Relaxed point defects in Sr2Ta2O7 (Cmcm)

Each is one defect in a periodic cell, named by the atoms that it adds and removes. Nearby atoms may have rearranged, and its site needn't be the most stable one. Unless it was free, the lattice is the bulk crystal's, which may come from another functional.

O in place of one Sr atom (O57Sr15Ta16, charge -4), loosely relaxed in r2SCAN:
88
Lattice="-7.9158 0 5.7017 -7.9158 0 -5.7017 -5.9369 -13.6579 0" pbc="T T T"
O -11.874 -9.589 -4.433
Sr -11.87 -12.226 -4.258
Ta -13.859 -9.319 -4.255
Sr -9.884 -5.806 -4.31
Ta -8.01 -1.45 -4.268
O -9.919 -1.231 -4.176
O -13.8 -10.981 -2.977
O -9.948 -10.975 -2.975
O -13.761 -8.026 -2.891
O -9.978 -8.031 -2.902
O -11.835 -5.614 -2.762
O -7.937 -5.625 -2.753
O -11.624 -2.744 -2.771
O -7.943 -2.733 -2.822
O -7.802 -0.009 -2.826
O -4.073 -0.003 -2.827
O -7.88 -12.351 -1.692
O -15.869 -12.35 -1.693
Sr -5.936 -1.441 -1.588
Ta -17.834 -12.116 -1.506
Sr -15.85 -7.803 -1.479
Sr -7.897 -7.834 -1.483
Ta -11.86 -4.263 -1.46
O -5.936 -4.062 -1.453
Ta -13.84 -12.154 -1.367
O -11.873 -12.249 -1.389
Ta -9.897 -12.151 -1.365
Ta -7.91 -4.316 -1.386
Ta -3.957 -4.304 -1.391
O -13.854 -4.071 -1.404
Sr -9.89 -1.408 -1.434
Sr -11.868 -7.759 -1.305
O -9.859 -4.132 -1.26
Sr -13.851 -1.408 -1.279
O -14.149 -13.572 -0.05
O -14.089 -10.792 -0.076
O -9.65 -10.787 -0.077
O -15.825 -5.579 -0.069
O -15.86 -2.667 -0.053
O -7.868 -2.625 -0.072
O -4.005 -2.622 -0.064
O -17.724 -13.592 0.027
O -9.602 -13.57 -0.046
O -6.022 -13.592 0.026
O -17.656 -10.883 -0.032
O -6.095 -10.88 -0.033
O -11.895 -5.576 -0.05
O -7.84 -5.609 -0.033
O -4.013 -5.611 -0.027
O -11.844 -2.668 -0.042
O -17.768 -7.998 0.084
O -13.944 -7.95 0.078
O -5.984 -8.002 0.092
O -9.797 -7.941 0.078
O -5.939 -0.599 0.696
O -11.871 -9.428 1.169
Sr -15.809 -12.194 1.411
Sr -7.927 -12.192 1.412
Ta -17.801 -9.325 1.441
Ta -13.82 -9.297 1.394
Ta -9.92 -9.29 1.401
Sr -13.86 -5.785 1.428
Sr -9.899 -5.766 1.385
Ta -11.779 -1.442 1.436
Ta -7.602 -1.443 1.446
Ta -4.277 -1.436 1.446
O -13.853 -1.288 1.363
Sr -5.928 -5.784 1.497
O -9.869 -1.23 1.526
O -15.832 -9.489 1.577
O -7.914 -9.485 1.587
O -5.937 -2.359 2.106
O -13.789 -10.896 2.757
O -9.96 -10.892 2.757
O -13.769 -8.012 2.777
O -9.982 -8.007 2.777
O -7.945 -5.629 2.926
O -8.171 -2.753 2.914
O -11.846 -2.721 2.892
O -7.744 -0.074 2.933
O -4.132 -0.069 2.935
O -11.857 -5.601 2.952
Ta -13.823 -12.118 4.201
Ta -7.924 -4.273 4.24
Sr -9.892 -1.408 4.264
Sr -11.881 -7.784 4.359
O -9.928 -4.124 4.426
O -11.874 -12.269 4.512

O in place of one Sr atom (O57Sr15Ta16, charge -1, atomic moments summing to 0.9 μB), loosely relaxed in r2SCAN:
88
Lattice="-7.9158 0 5.7017 -7.9158 0 -5.7017 -5.9369 -13.6579 0" pbc="T T T"
O -9.867 -1.376 -4.519
Sr -11.845 -12.205 -4.368
Ta -13.891 -9.377 -4.257
Sr -9.891 -5.853 -4.271
Ta -7.913 -1.558 -4.331
O -11.869 -9.6 -4.061
O -13.999 -11.201 -3.184
O -9.787 -11.044 -2.958
O -11.739 -2.762 -2.858
O -8.002 -2.771 -2.854
O -13.969 -8.174 -2.821
O -9.795 -8.125 -2.815
O -11.569 -0.056 -2.813
O -8.151 -0.112 -2.799
O -11.793 -5.71 -2.715
O -8.026 -5.66 -2.709
O -11.863 -12.539 -1.741
Ta -13.844 -12.35 -1.569
O -13.85 -4.119 -1.645
O -5.931 -4.144 -1.598
Ta -17.824 -12.157 -1.477
Sr -13.834 -1.446 -1.479
Ta -9.932 -12.167 -1.379
Sr -11.906 -7.895 -1.414
Ta -11.884 -4.375 -1.397
Ta -7.916 -4.38 -1.371
Ta -3.949 -4.382 -1.384
Sr -9.914 -1.527 -1.393
Sr -5.902 -1.505 -1.433
O -7.918 -12.341 -1.25
O -15.754 -12.182 -1.188
Sr -15.805 -7.875 -1.187
O -9.898 -4.099 -1.228
Sr -7.978 -7.892 -1.133
O -13.12 -10.382 -0.998
O -5.757 -10.874 -0.104
O -15.653 -2.719 -0.095
O -12.03 -2.693 -0.094
O -7.77 -2.705 -0.067
O -4.067 -2.713 -0.066
O -7.863 -0.038 -0.069
O -3.991 -0.039 -0.057
O -17.862 -13.653 -0.012
O -21.653 -13.639 0.03
O -17.944 -10.925 -0.015
O -10.052 -10.868 -0.046
O -15.752 -5.598 -0.017
O -11.976 -5.585 0
O -7.841 -5.633 0.014
O -4.014 -5.612 0
O -13.495 -10.888 0.202
O -17.886 -8.008 0.166
O -10.056 -8 0.182
O -5.827 -8.016 0.171
O -13.77 -7.987 0.266
O -15.801 -9.584 1.246
O -7.933 -9.566 1.174
O -9.886 -1.389 1.213
Sr -8.005 -12.242 1.323
Sr -15.858 -12.255 1.428
Sr -9.911 -5.834 1.421
Ta -11.86 -1.502 1.428
Ta -7.885 -1.477 1.421
Ta -3.96 -1.488 1.423
Ta -17.818 -9.347 1.493
Ta -9.955 -9.328 1.524
Sr -5.92 -5.89 1.575
Sr -13.867 -5.735 1.61
O -13.858 -1.261 1.615
O -5.914 -1.348 1.605
Ta -13.865 -9.192 1.697
O -11.905 -9.38 1.874
O -9.699 -10.957 2.783
O -14.056 -10.934 2.785
O -11.785 -2.781 2.847
O -11.663 -0.066 2.818
O -9.717 -8.08 2.875
O -8.013 -2.748 2.856
O -8.128 -0.055 2.864
O -14.02 -7.911 3.002
O -11.786 -5.7 2.985
O -7.978 -5.702 2.962
O -11.851 -12.432 4.136
Ta -13.83 -12.162 4.219
Sr -11.834 -7.879 4.28
Ta -7.91 -4.384 4.259
Sr -9.914 -1.454 4.253
O -9.884 -4.09 4.413

O in place of one Sr atom (O57Sr15Ta16, charge -3, atomic moments summing to 0.9 μB), loosely relaxed in r2SCAN:
88
Lattice="-7.9158 0 5.7017 -7.9158 0 -5.7017 -5.9369 -13.6579 0" pbc="T T T"
O -11.872 -9.586 -4.427
Sr -11.872 -12.212 -4.258
Ta -13.857 -9.312 -4.255
Sr -9.88 -5.801 -4.31
Ta -7.981 -1.452 -4.277
O -9.916 -1.242 -4.19
O -13.781 -10.981 -2.949
O -9.966 -10.975 -2.948
O -13.762 -8.025 -2.888
O -9.982 -8.023 -2.897
O -11.833 -5.613 -2.768
O -7.941 -5.631 -2.755
O -11.607 -2.746 -2.82
O -7.934 -2.74 -2.841
O -12.009 -0.071 -2.765
O -7.811 -0.023 -2.82
O -4.065 -0.015 -2.822
O -15.86 -12.354 -1.669
O -7.888 -12.353 -1.669
Sr -5.937 -1.457 -1.576
Ta -17.832 -12.107 -1.494
Sr -15.844 -7.81 -1.482
Sr -7.903 -7.845 -1.48
Ta -11.862 -4.271 -1.465
O -13.853 -4.009 -1.508
O -11.873 -12.306 -1.353
Ta -13.843 -12.148 -1.363
Ta -9.9 -12.143 -1.363
Ta -7.913 -4.326 -1.393
Ta -3.956 -4.315 -1.398
O -5.936 -4.058 -1.449
Sr -9.886 -1.404 -1.435
Sr -11.873 -7.768 -1.302
O -9.866 -4.122 -1.277
Sr -13.849 -1.364 -1.306
O -14.082 -10.805 -0.06
O -9.663 -10.798 -0.063
O -15.793 -5.558 -0.074
O -11.925 -5.558 -0.058
O -15.851 -2.649 -0.082
O -11.854 -2.649 -0.071
O -7.89 -2.621 -0.083
O -3.98 -2.62 -0.076
O -17.727 -13.591 0.037
O -14.142 -13.583 -0.017
O -9.604 -13.581 -0.016
O -6.021 -13.592 0.038
O -17.668 -10.886 -0.016
O -6.08 -10.888 -0.014
O -7.848 -5.607 -0.035
O -4.006 -5.61 -0.031
O -17.759 -7.989 0.091
O -13.949 -7.957 0.087
O -5.984 -8.002 0.096
O -9.803 -7.944 0.082
O -5.935 -0.677 0.785
O -11.872 -9.43 1.189
Sr -15.825 -12.172 1.421
Sr -7.918 -12.172 1.422
Ta -17.803 -9.309 1.446
Ta -13.82 -9.296 1.406
Ta -9.922 -9.285 1.409
Sr -9.903 -5.772 1.385
Ta -11.807 -1.444 1.426
Ta -7.756 -1.436 1.443
Ta -4.117 -1.43 1.444
O -13.853 -1.292 1.357
Sr -13.86 -5.806 1.458
Sr -5.928 -5.812 1.487
O -9.873 -1.24 1.51
O -15.838 -9.501 1.591
O -7.909 -9.498 1.589
O -5.936 -2.243 2
O -13.796 -10.897 2.773
O -9.951 -10.889 2.772
O -13.773 -8.015 2.789
O -9.975 -8.004 2.782
O -11.854 -5.607 2.948
O -7.946 -5.629 2.921
O -8.187 -2.754 2.865
O -11.855 -2.727 2.872
O -7.779 -0.077 2.938
Ta -13.829 -12.112 4.21
Ta -7.925 -4.28 4.234
Sr -9.897 -1.404 4.265
Sr -11.875 -7.795 4.36
O -9.92 -4.118 4.406
O -11.873 -12.295 4.501

O in place of one Sr atom (O57Sr15Ta16, charge +1, atomic moments summing to 0.9 μB), loosely relaxed in r2SCAN:
88
Lattice="-7.9158 0 5.7017 -7.9158 0 -5.7017 -5.9369 -13.6579 0" pbc="T T T"
O -11.871 -9.609 -4.527
Sr -11.831 -12.188 -4.321
Ta -13.857 -9.284 -4.284
Ta -7.918 -1.39 -4.282
Sr -9.896 -5.898 -4.17
O -9.88 -1.247 -4.077
O -13.756 -11.117 -3.015
O -10 -10.974 -2.94
O -9.994 -8.081 -2.912
O -7.872 -2.905 -2.934
O -4.129 0 -2.868
O -13.752 -8.235 -2.8
O -11.879 -2.71 -2.791
O -7.734 -0.17 -2.779
O -11.838 -5.661 -2.72
O -7.863 -5.785 -2.498
O -15.826 -12.43 -1.654
O -7.906 -12.414 -1.661
Sr -15.823 -7.969 -1.552
Ta -17.806 -12.151 -1.457
Sr -7.914 -8.18 -1.55
Ta -7.87 -4.194 -1.526
Sr -13.786 -1.42 -1.455
Ta -13.855 -12.144 -1.431
Ta -9.89 -12.144 -1.446
Ta -11.895 -4.391 -1.434
Ta -3.957 -4.371 -1.381
Sr -9.938 -1.445 -1.404
Sr -5.856 -1.423 -1.402
Sr -11.888 -7.794 -1.34
O -9.846 -4.175 -1.348
O -13.874 -4.018 -1.31
O -5.938 -4.011 -1.295
O -11.876 -12.346 -1.249
O -15.907 -5.675 -0.269
O -14.023 -10.882 -0.058
O -3.757 -5.597 -0.06
O -16.031 -2.754 -0.069
O -7.996 -2.653 -0.108
O -3.761 -2.685 -0.073
O -17.707 -13.649 -0.021
O -13.961 -13.607 0.041
O -9.758 -13.637 -0.008
O -6.121 -10.958 -0.028
O -17.636 -10.938 -0.002
O -9.737 -10.885 -0.027
O -6.092 -8.084 0.049
O -11.953 -5.62 -0.017
O -11.764 -2.695 -0.049
O -0.121 -0.032 0.022
O -17.698 -8.025 0.073
O -13.972 -7.982 0.085
O -9.787 -7.934 0.094
O -7.792 -5.502 0.377
O -11.871 -9.583 1.174
O -13.877 -1.358 1.217
O -5.905 -1.321 1.232
Sr -15.844 -12.188 1.402
Sr -11.84 -12.199 1.386
Sr -7.954 -12.142 1.406
Ta -17.823 -9.314 1.397
Ta -13.84 -9.283 1.4
Ta -9.902 -9.234 1.424
Sr -13.94 -5.869 1.417
Ta -11.869 -1.513 1.416
Ta -7.895 -1.472 1.408
Ta -3.934 -1.518 1.424
Sr -10.119 -5.779 1.526
O -7.095 -5.12 1.463
O -15.821 -9.579 1.637
O -7.951 -9.566 1.637
O -9.885 -1.27 1.572
O -7.709 -5.601 2.6
O -13.728 -10.994 2.73
O -10.021 -10.947 2.774
O -13.742 -8.07 2.789
O -10.032 -7.983 2.8
O -7.811 -2.733 2.84
O -4.122 -0.001 2.832
O -11.958 -2.686 2.891
O -7.738 -0.05 2.869
O -12.056 -5.631 2.961
O -9.859 -4.149 3.926
Ta -13.846 -12.137 4.223
Sr -9.937 -1.424 4.205
Ta -7.916 -4.168 4.358
O -11.879 -12.349 4.46
Sr -11.93 -7.764 4.477

O in place of one Ta atom (O57Sr16Ta15, charge +1, atomic moments summing to 1.7 μB), loosely relaxed in r2SCAN:
88
Lattice="-7.9158 0 5.7017 -7.9158 0 -5.7017 -5.9369 -13.6579 0" pbc="T T T"
O -11.66 -9.496 -4.726
Sr -9.927 -5.803 -4.523
Ta -7.927 -1.448 -4.256
Sr -11.947 -11.898 -4.145
O -9.916 -1.328 -4.032
O -10.037 -7.866 -3.078
O -7.882 -5.541 -3.052
O -12.821 -6.641 -2.997
O -12.147 -5.478 -3.034
O -13.743 -13.48 -2.888
O -10.039 -13.509 -2.938
O -12.012 -2.715 -2.697
O -7.861 -2.542 -2.654
O -10.164 -10.737 -2.605
O -13.44 -10.652 -2.377
Sr -15.759 -7.927 -1.814
Sr -8.015 -7.798 -1.752
O -15.844 -12.292 -1.564
O -7.93 -12.323 -1.591
Ta -7.926 -4.369 -1.635
O -9.921 -4.12 -1.64
Ta -13.845 -12.1 -1.356
Sr -11.796 -8.662 -1.442
O -5.963 -4.025 -1.398
Sr -13.855 -1.443 -1.374
Sr -9.899 -1.432 -1.43
Sr -5.95 -1.399 -1.371
Ta -17.848 -12.166 -1.34
Ta -9.915 -12.117 -1.348
Ta -11.858 -4.226 -1.223
O -13.831 -4.107 -1.229
O -11.857 -12.486 -1.099
O -6.243 -8.938 -0.394
O -11.773 -5.824 -0.324
O -4.08 -5.754 -0.281
O -7.876 -5.703 -0.31
O -15.847 -5.738 -0.226
O -13.961 -8.243 -0.101
O -17.509 -8.052 -0.102
O -9.734 -8.214 -0.01
O -11.688 -0.179 -0.044
O -8.085 -0.192 -0.005
O -3.803 -0.16 -0.029
O -0.223 -0.011 0.039
O -8.021 -2.945 0.132
O -15.932 -2.746 0.067
O -17.637 -11.109 0.231
O -9.808 -11.095 0.236
O -11.718 -2.89 0.16
O -3.934 -2.912 0.152
O -13.972 -11.177 0.335
O -6.133 -11.117 0.34
O -6.203 -9.675 0.656
Sr -13.814 -5.969 1.142
Sr -6.046 -4.729 1.109
O -11.916 -9.651 1.179
Ta -17.776 -9.225 1.308
Sr -9.841 -5.92 1.26
O -5.963 -1.363 1.312
O -13.852 -1.324 1.299
Ta -13.861 -9.338 1.416
Ta -7.955 -1.566 1.401
Ta -3.964 -1.531 1.448
Sr -15.855 -12.251 1.494
Sr -11.867 -12.205 1.476
Ta -9.904 -9.306 1.508
Ta -11.893 -1.399 1.528
Sr -7.986 -12.198 1.576
O -9.893 -1.307 1.717
O -15.794 -9.643 1.755
O -8.156 -9.681 2.022
O -11.903 -5.395 2.609
O -13.726 -7.958 2.683
O -10.109 -7.883 2.72
O -7.79 -5.527 2.751
O -13.709 -13.596 2.874
O -10.045 -13.622 2.866
O -10.272 -10.884 3.043
O -7.784 -2.66 3.012
O -13.616 -10.834 3.055
O -11.938 -2.543 3.082
Ta -11.891 -4.385 4.121
Ta -13.847 -12.25 4.234
Ta -7.916 -4.382 4.225
O -9.901 -4.136 4.233
Sr -11.858 -8.087 4.424
Sr -9.898 -1.52 4.353
O -11.909 -12.454 4.666

O in place of one Ta atom (O57Sr16Ta15, charge +3), loosely relaxed in r2SCAN:
88
Lattice="-7.9158 0 5.7017 -7.9158 0 -5.7017 -5.9369 -13.6579 0" pbc="T T T"
O -11.721 -9.491 -4.759
Sr -9.981 -5.806 -4.386
Sr -11.972 -11.893 -4.189
Ta -7.902 -1.382 -4.215
O -9.9 -1.316 -4.039
O -10.107 -7.895 -3.034
O -7.856 -5.593 -3.043
O -10.043 -13.564 -2.948
O -13.706 -13.509 -2.924
O -12.652 -5.547 -2.818
O -12.072 -2.8 -2.803
O -10.164 -10.775 -2.689
O -7.852 -2.564 -2.707
O -13.811 -6.325 -2.451
O -13.442 -10.647 -2.38
Sr -8.028 -7.781 -1.77
O -9.948 -4.202 -1.789
Sr -15.762 -8.062 -1.652
Ta -7.908 -4.386 -1.66
O -7.922 -12.352 -1.634
O -15.809 -12.341 -1.575
O -5.929 -4.038 -1.484
Ta -9.916 -12.133 -1.398
Sr -11.834 -8.706 -1.449
Sr -9.889 -1.461 -1.433
Sr -13.806 -1.411 -1.423
Sr -5.909 -1.41 -1.419
Ta -17.81 -12.172 -1.348
Ta -13.832 -12.089 -1.344
Ta -11.859 -4.267 -1.258
Ta -15.765 -4.21 -1.242
O -11.852 -12.486 -1.128
O -13.82 -3.991 -0.924
O -7.869 -5.635 -0.265
O -6.436 -8.885 -0.177
O -11.699 -5.787 -0.248
O -15.898 -5.715 -0.208
O -4.031 -5.657 -0.217
O -11.687 -0.126 -0.058
O -6.116 -13.644 0.024
O -13.91 -8.249 -0.048
O -9.697 -8.201 0.004
O -17.561 -8.009 -0.048
O -8.055 -2.901 0.037
O -3.847 -2.865 0.047
O -11.609 -2.823 0.047
O -16.026 -2.722 0.016
O -8.053 -0.171 -0.006
O -3.79 -0.124 -0.034
O -17.618 -11.052 0.164
O -9.79 -11.058 0.154
O -13.95 -11.153 0.323
O -6.228 -11.103 0.372
O -6.376 -9.683 0.807
Sr -5.945 -4.443 1.032
Sr -13.788 -5.977 1.145
O -11.864 -9.639 1.217
O -13.844 -1.382 1.236
O -5.943 -1.41 1.232
Ta -17.839 -9.224 1.321
Sr -9.8 -5.918 1.317
Ta -7.945 -1.578 1.363
Ta -3.944 -1.542 1.418
Sr -8.043 -12.297 1.543
Sr -15.865 -12.247 1.464
Sr -11.847 -12.235 1.455
Ta -13.891 -9.348 1.473
Ta -9.939 -9.335 1.452
Ta -11.871 -1.436 1.471
O -15.809 -9.6 1.729
O -9.869 -1.302 1.699
O -8.003 -9.767 1.905
O -13.727 -7.989 2.744
O -9.983 -7.968 2.735
O -11.875 -5.573 2.678
O -13.672 -13.64 2.888
O -10.056 -10.913 2.929
O -7.161 -5.602 2.897
O -7.679 -2.797 2.898
O -4.121 -0.01 2.856
O -13.638 -10.851 3.016
O -11.912 -2.612 2.984
O -9.809 -4.201 4.017
Ta -11.836 -4.409 4.071
Ta -13.853 -12.264 4.21
Sr -9.931 -1.491 4.305
Sr -11.868 -7.988 4.443
O -11.885 -12.365 4.598

O in place of one Ta atom (O57Sr16Ta15, charge -1), loosely relaxed in r2SCAN:
88
Lattice="-7.9158 0 5.7017 -7.9158 0 -5.7017 -5.9369 -13.6579 0" pbc="T T T"
O -11.856 -9.562 -4.558
Sr -11.79 -12.347 -4.256
Ta -13.827 -9.321 -4.276
Ta -7.939 -1.508 -4.297
Sr -9.831 -5.9 -4.175
O -9.923 -1.262 -3.972
O -13.639 -10.933 -2.927
O -10.065 -10.944 -2.917
O -13.712 -8.023 -2.931
O -10.019 -8.031 -2.907
O -11.989 -5.611 -2.885
O -13.708 -13.652 -2.822
O -7.839 -5.623 -2.766
O -7.736 -2.749 -2.842
O -11.99 -2.64 -2.686
O -4.156 -0.019 -2.569
O -15.815 -12.267 -1.702
O -7.899 -12.303 -1.711
Sr -15.822 -7.824 -1.57
O -9.937 -4.062 -1.556
Sr -7.915 -7.882 -1.535
Ta -11.903 -4.423 -1.528
Sr -5.941 -1.399 -1.475
Ta -9.889 -12.151 -1.445
Ta -17.805 -12.143 -1.409
Ta -13.846 -12.132 -1.428
Ta -7.919 -4.326 -1.406
Sr -13.809 -1.33 -1.376
Sr -11.87 -8.005 -1.258
Ta -3.938 -4.451 -1.329
Sr -9.921 -1.396 -1.316
O -11.877 -12.252 -1.156
O -5.898 -4.111 -1.221
O -13.814 -4.025 -1.13
O -11.698 -0.001 -0.277
O -11.812 -5.712 -0.159
O -15.931 -5.567 -0.087
O -8.013 -5.605 -0.067
O -16.102 -2.713 -0.073
O -8.029 -2.7 -0.071
O -3.814 -2.68 -0.119
O -13.962 -13.622 -0.033
O -6.213 -13.625 -0.034
O -14.052 -10.904 0.033
O -6.123 -10.898 0.022
O -3.827 -5.707 -0.009
O -9.661 -13.61 0.074
O -17.624 -10.933 0.065
O -9.71 -10.904 0.075
O -17.671 -8.029 0.076
O -13.998 -7.995 0.068
O -9.77 -8.015 0.076
O -6.031 -8.025 0.054
O -11.463 -3.004 0.501
O -11.887 -9.504 1.15
O -5.881 -1.265 1.145
O -14.037 -1.16 1.07
Sr -5.995 -5.893 1.302
Sr -13.846 -5.802 1.339
Sr -15.888 -12.324 1.393
Sr -11.86 -12.167 1.41
Sr -7.914 -12.183 1.433
Ta -17.801 -9.318 1.423
Ta -13.872 -9.296 1.424
Ta -9.876 -9.313 1.429
Ta -7.909 -1.484 1.444
Ta -3.954 -1.439 1.427
Sr -9.932 -5.812 1.502
O -11.986 -2.241 1.456
O -15.839 -9.558 1.702
O -7.893 -9.531 1.691
O -9.712 -1.169 1.697
O -12.405 -2.939 2.516
O -10.106 -13.583 2.76
O -13.672 -10.902 2.798
O -10.089 -10.883 2.784
O -13.756 -8.013 2.775
O -9.988 -7.991 2.78
O -13.55 -13.62 2.871
O -7.821 -5.588 2.914
O -7.675 -2.712 2.901
O -11.962 -5.686 2.989
O -9.944 -4.042 3.96
Sr -9.964 -1.352 4.17
Ta -13.847 -12.121 4.265
Ta -7.925 -4.284 4.267
Sr -11.859 -7.989 4.371
O -11.884 -12.269 4.548

O in place of one Ta atom (O57Sr16Ta15, charge -3), loosely relaxed in r2SCAN:
88
Lattice="-7.9158 0 5.7017 -7.9158 0 -5.7017 -5.9369 -13.6579 0" pbc="T T T"
O -11.531 -9.582 -4.774
Sr -11.956 -11.898 -4.327
Ta -7.903 -1.487 -4.288
Sr -9.842 -5.844 -4.146
O -9.886 -1.391 -4.048
O -13.725 -7.63 -3.11
O -13.686 -11.061 -2.86
O -10.041 -10.933 -2.86
O -9.902 -8.015 -2.888
O -7.723 -2.843 -2.937
O -4.127 0.001 -2.895
O -11.881 -5.595 -2.795
O -12.035 -2.728 -2.816
O -7.735 -0.157 -2.768
O -7.786 -5.75 -2.683
O -15.84 -12.454 -1.759
Sr -15.78 -8.103 -1.804
O -7.926 -12.442 -1.698
O -9.885 -4.069 -1.657
Sr -11.9 -7.879 -1.466
Ta -17.803 -12.194 -1.434
Ta -13.861 -12.189 -1.439
Ta -9.893 -12.156 -1.43
Ta -11.866 -4.367 -1.414
Ta -7.924 -4.37 -1.417
Ta -3.963 -4.366 -1.399
Sr -13.853 -1.493 -1.434
Sr -9.895 -1.454 -1.447
Sr -5.94 -1.47 -1.429
Sr -7.886 -7.918 -1.33
O -13.845 -4.136 -1.32
O -11.867 -12.445 -1.165
O -5.943 -4.107 -1.122
O -6.116 -10.865 -0.187
O -8.041 -2.663 -0.152
O -15.935 -2.598 -0.178
O -11.817 -5.686 -0.085
O -17.485 -11.008 -0.005
O -14.073 -10.97 -0.014
O -9.749 -10.954 0.025
O -13.979 -8.082 0.041
O -3.805 -5.628 -0.043
O -8.101 -5.522 0.014
O -11.735 -2.761 -0.022
O -3.825 -2.732 -0.028
O -11.637 -0.074 -0.029
O -3.774 -0.04 -0.014
O -6.149 -13.587 0.097
O -17.442 -7.958 0.074
O -9.894 -8.008 0.102
O -15.884 -5.44 0.075
O -8.135 -0.014 0.084
O -6.073 -7.532 0.24
O -11.953 -9.735 1.12
O -13.846 -1.312 1.156
O -5.934 -1.328 1.156
Sr -15.82 -12.253 1.437
Sr -11.86 -12.276 1.392
Sr -7.758 -11.845 1.416
Ta -13.85 -9.366 1.422
Ta -17.691 -9.257 1.39
O -5.924 -8.442 1.386
Sr -13.869 -5.947 1.363
Sr -5.969 -5.408 1.425
Ta -11.889 -1.495 1.431
Ta -7.914 -1.539 1.417
Ta -3.936 -1.488 1.423
Ta -10.019 -9.268 1.495
Sr -9.97 -5.855 1.574
O -15.754 -9.724 1.716
O -9.895 -1.392 1.681
O -8.25 -9.566 1.932
O -13.676 -11.123 2.691
O -7.698 -2.899 2.739
O -13.712 -8.151 2.836
O -10.267 -7.992 2.844
O -4.169 -0.049 2.837
O -10.233 -10.994 2.861
O -12.031 -5.542 2.894
O -12.049 -2.689 2.923
O -7.734 -0.19 2.911
O -7.935 -5.726 3.007
O -9.906 -4.055 4.067
Ta -13.843 -12.172 4.274
Ta -7.942 -4.368 4.286
Sr -9.917 -1.425 4.284
O -11.868 -12.46 4.569
Sr -11.92 -8.03 4.711

O in place of one Ta atom (O57Sr16Ta15, charge -5), loosely relaxed in r2SCAN:
88
Lattice="-7.9158 0 5.7017 -7.9158 0 -5.7017 -5.9369 -13.6579 0" pbc="T T T"
O -11.579 -9.615 -4.822
Sr -12.003 -11.948 -4.383
Ta -7.856 -1.514 -4.271
O -9.843 -1.295 -4.116
Sr -9.841 -5.845 -4.007
O -10 -11.101 -3.065
O -7.715 -2.885 -3.072
O -13.743 -11.119 -2.923
O -10.003 -8.162 -2.872
O -13.769 -7.782 -2.861
O -11.873 -2.827 -2.932
O -4.052 -0.135 -2.781
O -7.704 -0.204 -2.712
O -11.816 -5.709 -2.608
O -8.012 -5.885 -2.52
O -15.814 -12.553 -1.772
Sr -15.697 -8.368 -1.799
O -7.898 -12.428 -1.721
Ta -17.758 -12.196 -1.469
Ta -13.864 -12.204 -1.471
Ta -9.876 -12.142 -1.481
Sr -13.793 -1.579 -1.487
Sr -9.802 -1.604 -1.501
Sr -5.903 -1.496 -1.456
Sr -7.964 -8.209 -1.391
Sr -12.021 -7.931 -1.43
O -9.858 -4.154 -1.428
O -13.85 -4.122 -1.428
Ta -15.809 -4.368 -1.311
Ta -11.736 -4.41 -1.298
Ta -3.92 -4.359 -1.253
O -11.851 -12.373 -1.239
O -5.853 -3.914 -1.206
Ta -7.597 -4.809 -1.014
O -6.13 -9.557 -0.68
O -6.505 -6.348 -0.552
O -15.881 -2.437 -0.263
O -17.368 -10.84 -0.222
O -9.709 -10.788 -0.195
O -11.81 -2.595 -0.172
O -7.901 -2.604 -0.235
O -3.804 -2.543 -0.166
O -14.154 -10.914 -0.107
O -6.068 -10.896 -0.119
O -17.604 -13.555 0.062
O -9.736 -13.522 0.093
O -6.075 -13.394 0.13
O -14.054 -8.015 0.126
O -17.487 -7.85 0.123
O -13.946 -13.595 0.176
O -9.928 -7.888 0.195
O -11.91 -5.545 0.161
O -3.851 -5.484 0.199
O -15.847 -5.144 0.344
O -8.278 -5.03 0.675
O -11.971 -9.78 1.008
O -5.898 -1.344 1.245
O -13.818 -1.213 1.162
Sr -11.863 -12.314 1.33
Ta -17.736 -9.248 1.311
Ta -7.88 -1.616 1.349
Sr -15.827 -12.202 1.378
Sr -7.835 -11.88 1.367
Ta -13.857 -9.35 1.415
Ta -11.868 -1.487 1.413
Ta -3.89 -1.48 1.44
Ta -10.034 -9.269 1.46
Sr -13.929 -5.938 1.61
O -9.864 -1.362 1.556
O -8.219 -9.538 1.734
O -15.767 -9.685 1.756
Sr -10.063 -5.944 1.816
Sr -6.021 -5.79 1.819
O -13.674 -11.145 2.662
O -10.1 -11.148 2.656
O -7.801 -2.884 2.75
O -13.651 -8.13 2.785
O -11.981 -2.805 2.753
O -10.351 -8.2 2.945
O -4.127 -0.157 2.923
O -7.728 -0.212 2.984
O -12.036 -5.685 3.174
O -8.048 -5.883 3.347
Ta -13.806 -12.3 4.173
O -9.903 -4.03 4.166
Sr -9.889 -1.448 4.194
O -11.823 -12.385 4.468
Sr -12.187 -7.88 4.789
